Relaxed crystal structures

Mg7In4 (P-6m2), relaxed in r2SCAN:
{"group": "P-6m2", "cell": {"a": 9.409, "c": 3.357}, "sites": [["Mg", "1a", 0, 0, 0], ["Mg", "3j", 0.5247, 0.4753, 0], ["Mg", "3k", 0.1846, 0.8154, 0.5], ["In", "1c", "1/3", "2/3", 0], ["In", "3k", 0.8317, 0.1683, 0.5]]}

Mg2In (P-62m), relaxed in r2SCAN:
{"group": "P-62m", "cell": {"a": 8.31, "c": 3.406}, "sites": [["Mg", "3f", 0.2924, 0, 0], ["Mg", "3g", 0.6307, 0, 0.5], ["In", "2c", "1/3", "2/3", 0], ["In", "1b", 0, 0, 0.5]]}

Mg2InB2 (P-6m2), relaxed in r2SCAN:
{"group": "P-6m2", "cell": {"a": 3.178, "c": 8.258}, "sites": [["Mg", "2g", 0, 0, 0.197], ["B", "1c", "1/3", "2/3", 0], ["B", "1e", "2/3", "1/3", 0], ["In", "1d", "1/3", "2/3", 0.5]]}

Mg3In2B2 (R-3m), relaxed in r2SCAN:
{"group": "R-3m", "cell": {"a": 3.215, "c": 39.424}, "sites": [["Mg", "6c", 0, 0, 0.0412], ["Mg", "3b", 0, 0, 0.5], ["In", "6c", 0, 0, 0.2288], ["B", "6c", 0, 0, 0.3331]]}

Mg3In2B2 (P-6m2), relaxed in r2SCAN:
{"group": "P-6m2", "cell": {"a": 3.215, "c": 13.152}, "sites": [["Mg", "2g", 0, 0, 0.1228], ["Mg", "1b", 0, 0, 0.5], ["B", "1c", "1/3", "2/3", 0], ["B", "1e", "2/3", "1/3", 0], ["In", "2h", "1/3", "2/3", 0.313]]}

Mg3InB2 (P3m1), relaxed in r2SCAN:
{"group": "P3m1", "cell": {"a": 3.178, "c": 10.876}, "sites": [["Mg", "1a", 0, 0, 0.15], ["In", "1b", "1/3", "2/3", 0.3823], ["Mg", "1c", "2/3", "1/3", 0.6121], ["Mg", "1a", 0, 0, 0.8497], ["B", "1b", "1/3", "2/3", 0.0012], ["B", "1c", "2/3", "1/3", -0.0006]]}

Mg2InB2 (R-3m), relaxed in r2SCAN:
{"group": "R-3m", "cell": {"a": 3.18, "c": 24.765}, "sites": [["Mg", "6c", 0, 0, 0.0658], ["In", "3b", 0, 0, 0.5], ["B", "6c", 0, 0, 0.3337]]}

Mg2InB2 (P63/mmc), relaxed in r2SCAN:
{"group": "P6_3/mmc", "cell": {"a": 3.177, "c": 16.583}, "sites": [["Mg", "4e", 0, 0, 0.098], ["B", "4f", "1/3", "2/3", 0.0004], ["In", "2c", "1/3", "2/3", 0.25]]}

Mg2InB2 (P63/mmc), relaxed in r2SCAN:
{"group": "P6_3/mmc", "cell": {"a": 3.177, "c": 16.527}, "sites": [["Mg", "4f", "1/3", "2/3", 0.1518], ["B", "2b", 0, 0, 0.25], ["B", "2d", "1/3", "2/3", 0.75], ["In", "2a", 0, 0, 0]]}

Mg7In3Si (P-6m2), relaxed in r2SCAN:
{"group": "P-6m2", "cell": {"a": 9.223, "c": 3.346}, "sites": [["Mg", "1a", 0, 0, 0], ["Mg", "3j", 0.5312, 0.4688, 0], ["Mg", "3k", 0.1956, 0.8044, 0.5], ["Si", "1c", "1/3", "2/3", 0], ["In", "3k", 0.8363, 0.1637, 0.5]]}

Mg2InN (P-3m1), relaxed in PBEsol:
{"group": "P-3m1", "cell": {"a": 3.22, "c": 7.47}, "sites": [["Mg", "2d", "1/3", "2/3", 0.1389], ["N", "1a", 0, 0, 0], ["In", "1b", 0, 0, 0.5]]}

MgIn (P4/mmm), relaxed in PBEsol:
{"group": "P4/mmm", "cell": {"a": 3.219, "c": 4.339}, "sites": [["Mg", "1a", 0, 0, 0], ["In", "1d", 0.5, 0.5, 0.5]]}

Mg2InH2 (I4/mmm), relaxed in PBEsol:
{"group": "I4/mmm", "cell": {"a": 3.267, "c": 13.238}, "sites": [["In", "2a", 0, 0, 0], ["H", "4d", 0, 0.5, 0.25], ["Mg", "4e", 0, 0, 0.3375]]}

Mg4In3H2 (I4/mmm), relaxed in PBEsol:
{"group": "I4/mmm", "cell": {"a": 3.259, "c": 30.234}, "sites": [["In", "2a", 0, 0, 0], ["In", "4e", 0, 0, 0.1402], ["H", "4d", 0, 0.5, 0.25], ["Mg", "4e", 0, 0, 0.4297], ["Mg", "4e", 0, 0, 0.2881]]}

LiMg2In3 (P4/mmm), relaxed in PBEsol:
{"group": "P4/mmm", "cell": {"a": 3.164, "c": 12.861}, "sites": [["Li", "1a", 0, 0, 0], ["In", "2h", 0.5, 0.5, 0.1561], ["Mg", "2g", 0, 0, 0.3267], ["In", "1d", 0.5, 0.5, 0.5]]}

Mg3InH2 (P4mm), relaxed in r2SCAN:
{"group": "P4mm", "cell": {"a": 3.259, "c": 8.933}, "sites": [["H", "2c", 0.5, 0, 0], ["Mg", "1a", 0, 0, 0.1286], ["In", "1b", 0.5, 0.5, 0.3723], ["Mg", "1a", 0, 0, 0.6077], ["Mg", "1b", 0.5, 0.5, 0.87]]}

Mg2InH (P4/nmm), relaxed in r2SCAN:
{"group": "P4/nmm", "origin": 1, "cell": {"a": 3.247, "c": 13.265}, "sites": [["H", "2a", 0, 0, 0], ["Mg", "2c", 0, 0.5, 0.0865], ["In", "2c", 0, 0.5, 0.7476], ["Mg", "2c", 0, 0.5, 0.414]]}
